Relaxed surfaces of Zn2Si5O12 (P21)

Miller indices refer to the conventional cell with roughly a = 15.2 Å, b = 5.0 Å, c = 6.9 Å, beta = 90.4°. A slab's termination, or an adsorbate's site, needn't be the most stable one. Unless it was free, the lattice is the bulk crystal's, which may come from another functional.

A (101) slab (48 O, 20 Si and 8 Zn atoms), relaxed in r2SCAN with the first 28 atoms held:
76
Lattice="4.9931 0 0 0 16.4245 0 0 0 25.7824" pbc="T T F"
Si 2.15 13.913 10.523
Si 4.644 6.35 10.679
Si 2.148 11.007 10.726
O 3.027 6.165 10.787
Si 2.789 0.306 11.145
O 2.377 12.51 11.31
O 4.333 0.656 11.47
O 2.524 15.167 11.459
O 2.486 9.882 11.819
O 1.83 1.2 12.086
O 0.005 3.13 12.059
O 0.263 6.263 12.182
Si 0.292 1.577 12.411
Zn 2.174 6.515 12.535
Zn 4.671 4.653 13.248
Si 2.788 9.592 13.371
O 2.759 4.906 13.601
O 2.501 8.039 13.723
O 4.326 9.969 13.697
O 4.983 1.287 13.963
O 1.836 10.512 14.312
O 0.027 12.426 14.323
O 4.873 15.083 14.472
Si 0.293 10.862 14.637
O 0.53 5.003 14.996
Si 4.645 0.162 15.056
Si 2.147 4.819 15.104
Si 4.646 13.68 15.259
O 2.912 1.616 7.321
O 4.347 7.331 7.325
Si 2.879 6.812 7.588
O 2.491 5.339 7.682
O 4.927 15.175 7.741
Zn 4.364 0.505 7.77
O 1.847 7.982 7.842
O 4.987 9.766 8.012
O 4.882 12.422 8.175
Si 0.303 8.241 8.321
Si 2.151 1.853 8.692
O 0.53 1.999 8.703
Si 4.651 13.976 8.739
Si 4.641 11.048 8.97
O 3.098 13.939 9.223
O 3.11 10.797 9.438
O 2.542 0.515 9.58
O 2.753 3.088 9.634
Zn 2.102 4.853 9.562
O 0.202 5.097 9.79
O 0.051 7.723 9.836
Zn 4.663 3.162 10.003
O 0.603 14.035 10.074
O 0.61 10.856 10.261
O 3.107 0.313 15.521
O 3.1 13.558 15.709
Zn 2.166 8.007 15.78
O 2.548 3.446 15.946
O 2.699 6.072 15.993
O 0.257 8.081 16.149
Zn 4.599 6.316 16.22
O 0.046 10.654 16.202
O 0.614 0.372 16.345
O 0.601 13.654 16.56
Si 2.144 0.121 16.813
Si 2.155 13.617 17.044
O 3.026 9.17 17.08
Si 4.648 9.316 17.09
Si 2.8 2.927 17.461
O 2.386 15.171 17.607
O 2.49 1.403 17.771
O 4.344 3.187 17.94
Zn 1.868 10.664 18.013
O 2.43 12.418 18.041
O 4.987 5.83 18.1
Si 0.382 4.357 18.194
O 1.851 3.838 18.457
O 0.415 9.553 18.462
